Relaxed crystal structures

Ti3In (I4/mmm), no spin, relaxed in r2SCAN:
{"group": "I4/mmm", "cell": {"a": 4.051, "c": 8.772}, "sites": [["Ti", "2a", 0, 0, 0], ["Ti", "4d", 0, 0.5, 0.25], ["In", "2b", 0, 0, 0.5]]}

Re3Rh (P63/mmc), relaxed in r2SCAN:
{"group": "P6_3/mmc", "cell": {"a": 5.513, "c": 4.371}, "sites": [["Re", "6h", 0.8387, 0.6774, 0.25], ["Rh", "2c", "1/3", "2/3", 0.25]]}

ScTc (Pmma), relaxed in r2SCAN:
{"group": "Pmma", "cell": {"a": 4.578, "b": 3.284, "c": 4.563}, "sites": [["Sc", "2e", 0.25, 0, 0.2368], ["Tc", "2f", 0.25, 0.5, 0.7188]]}
